Relaxed structures: Fm-3m Pd(111) on Pm-3n W(111)

7 cells of Pd(111) on 1 of W(111), with [12-3] along [10-1]; the film is strained by −2.3% and −2.3% in the plane and +2.5% along its normal. The learned potential PET-MAD placed the film on the substrate, for up to three pairs of terminations. DFT then relaxed up to 6 Å on each side of the interface, with the rest of the substrate held and the rest of the film rigid, and the same atoms of each slab alone.

The interface (Pd42W32), relaxed in r2SCAN+rVV10:
74
Lattice="7.1235 0 0 -3.5617 6.1691 0 0 0 38.4" pbc="T T F"
W 0.003 4.116 7.226
W 1.695 0.169 7.807
W 6.131 1.372 7.81
W 2.876 4.621 7.806
W 3.566 2.055 8.388
W 0.84 2.572 9.091
W -1.748 4.155 9.095
W 0.917 5.606 9.089
W 0.004 0.001 9.915
W 2.7 0.521 10.591
W 5.322 2.075 10.594
W 2.663 3.571 10.592
W 0.002 4.113 11.319
W 5.346 0 12.028
W 0.89 1.537 12.028
W 4.45 4.628 12.028
W 3.561 2.055 12.758
W -0.885 2.556 13.487
W 1.789 4.12 13.488
W -0.903 5.656 13.49
W 3.562 6.166 14.262
W 4.44 0.549 14.955
W 1.822 2.047 14.958
W 4.426 3.564 14.956
W -0.002 4.109 15.563
W 6.229 1.543 16.408
W 2.668 4.62 16.407
W -1.777 6.166 16.409
W 3.558 2.052 17.352
W 0.991 2.741 17.683
W -1.68 3.931 17.683
W 0.686 5.65 17.682
Pd 3.559 6.159 18.512
Pd 4.644 0.921 19.727
Pd 2.038 1.668 19.726
Pd 3.988 3.551 19.723
Pd -0.514 2.601 19.765
Pd 1.551 4.413 19.765
Pd -1.05 5.296 19.766
Pd 1.504 0.285 22.025
Pd 6.116 1.146 22.023
Pd 3.559 2.047 22.048
Pd 3.063 4.708 22.021
Pd 1.017 2.924 22.061
Pd -1.534 3.81 22.06
Pd 0.51 5.574 22.062
Pd 3.047 0.583 24.35
Pd 5.09 2.34 24.349
Pd 2.546 3.23 24.349
Pd 2.035 5.87 24.35
Pd 0.508 1.462 24.351
Pd -0.001 4.107 24.361
Pd -2.546 4.988 24.351
Pd -0.002 0.004 26.651
Pd 4.577 0.885 26.651
Pd 2.033 1.766 26.651
Pd -0.511 2.647 26.651
Pd 4.069 3.529 26.651
Pd 1.525 4.41 26.651
Pd -1.02 5.291 26.651
Pd 1.525 0.301 28.933
Pd 6.105 1.182 28.933
Pd 3.561 2.064 28.933
Pd 1.017 2.945 28.933
Pd -1.528 3.826 28.933
Pd 3.052 4.708 28.933
Pd 0.508 5.589 28.933
Pd 3.053 0.592 31.243
Pd 0.508 1.474 31.243
Pd 5.088 2.355 31.243
Pd 2.544 3.236 31.243
Pd 0 4.118 31.243
Pd -2.544 4.999 31.243
Pd 2.035 5.88 31.243

The strained slab of Fm-3m Pd(111) alone (Pd42), relaxed in r2SCAN+rVV10:
42
Lattice="7.1235 0 0 -3.5617 6.1691 0 0 0 25.6" pbc="T T F"
Pd 4.566 0.854 7.044
Pd 2.023 1.736 7.044
Pd -0.521 2.617 7.044
Pd 4.058 3.498 7.044
Pd 1.514 4.38 7.043
Pd -1.031 5.261 7.043
Pd 3.549 6.142 7.043
Pd 1.514 0.266 9.35
Pd 6.093 1.147 9.35
Pd 3.549 2.028 9.351
Pd 1.005 2.91 9.351
Pd -1.539 3.791 9.351
Pd 3.04 4.672 9.35
Pd 0.496 5.554 9.351
Pd 3.041 0.563 11.643
Pd 0.497 1.444 11.643
Pd 5.076 2.325 11.643
Pd 2.532 3.207 11.643
Pd -0.012 4.088 11.644
Pd -2.556 4.969 11.643
Pd 2.023 5.851 11.643
Pd 4.568 0.863 13.936
Pd 2.024 1.744 13.936
Pd -0.52 2.626 13.936
Pd 4.059 3.507 13.936
Pd 1.515 4.388 13.936
Pd -1.029 5.269 13.936
Pd 3.551 6.151 13.936
Pd 1.516 0.279 16.219
Pd 6.096 1.161 16.219
Pd 3.551 2.042 16.219
Pd 1.007 2.923 16.219
Pd -1.537 3.804 16.219
Pd 3.043 4.686 16.219
Pd 0.499 5.567 16.219
Pd 3.043 0.571 18.529
Pd 0.499 1.452 18.529
Pd 5.079 2.333 18.529
Pd 2.535 3.215 18.529
Pd -0.01 4.096 18.529
Pd -2.554 4.977 18.529
Pd 2.026 5.859 18.529

The interface (Pd42W32), relaxed in r2SCAN+rVV10:
74
Lattice="7.1235 0 0 -3.5617 6.1691 0 0 0 38.4" pbc="T T F"
W 1.674 0.272 7.325
W 6.058 1.296 7.324
W 2.984 4.595 7.32
W 3.565 2.057 7.819
W 0.815 2.573 8.549
W 0.931 5.581 8.545
W -1.729 4.174 8.55
W 0.005 0 9.375
W 2.724 0.523 10.039
W 5.309 2.091 10.039
W 2.656 3.55 10.041
W 0.002 4.113 10.741
W 0.887 1.541 11.461
W -2.668 4.627 11.461
W 1.782 6.165 11.461
W 3.562 2.056 12.209
W -0.879 2.57 12.931
W 1.777 4.122 12.931
W -0.893 5.645 12.932
W -3.561 6.168 13.66
W 4.46 0.523 14.383
W 1.785 2.042 14.381
W 4.439 3.599 14.382
W 0 4.111 15.09
W -0.88 1.55 15.839
W 2.658 4.63 15.837
W -1.779 6.152 15.84
W 3.563 2.052 16.578
W 0.91 2.647 17.285
W -1.726 4.05 17.284
W 0.811 5.629 17.285
W 0.002 0 17.91
Pd 2.597 0.674 18.641
Pd 5.239 1.907 18.645
Pd 2.849 3.586 18.635
Pd -0.005 4.111 19.419
Pd 0.514 1.579 19.899
Pd -2.452 4.939 19.9
Pd 1.938 5.816 19.896
Pd 3.552 2.062 20.953
Pd 1.561 0.339 22.044
Pd 6.039 1.19 22.038
Pd 1.071 2.983 22.009
Pd -1.524 3.748 22.009
Pd 3.065 4.647 22.044
Pd 0.437 5.612 22.008
Pd 4.548 0.895 24.262
Pd 2.052 1.774 24.264
Pd -0.499 2.636 24.302
Pd 4.061 3.495 24.264
Pd 1.514 4.424 24.305
Pd -1.04 5.273 24.304
Pd 3.554 6.168 24.305
Pd 3.043 0.575 26.586
Pd 0.499 1.456 26.586
Pd 5.078 2.338 26.586
Pd 2.534 3.219 26.586
Pd -0.01 4.1 26.586
Pd -2.554 4.982 26.586
Pd 2.025 5.863 26.586
Pd 1.514 0.284 28.868
Pd 6.093 1.165 28.868
Pd 3.549 2.047 28.868
Pd 1.005 2.928 28.868
Pd -1.539 3.809 28.868
Pd 3.04 4.691 28.868
Pd 0.496 5.572 28.868
Pd 4.569 0.871 31.178
Pd 2.025 1.752 31.178
Pd -0.519 2.634 31.178
Pd 4.06 3.515 31.178
Pd 1.516 4.396 31.178
Pd -1.028 5.278 31.178
Pd 3.551 6.159 31.178
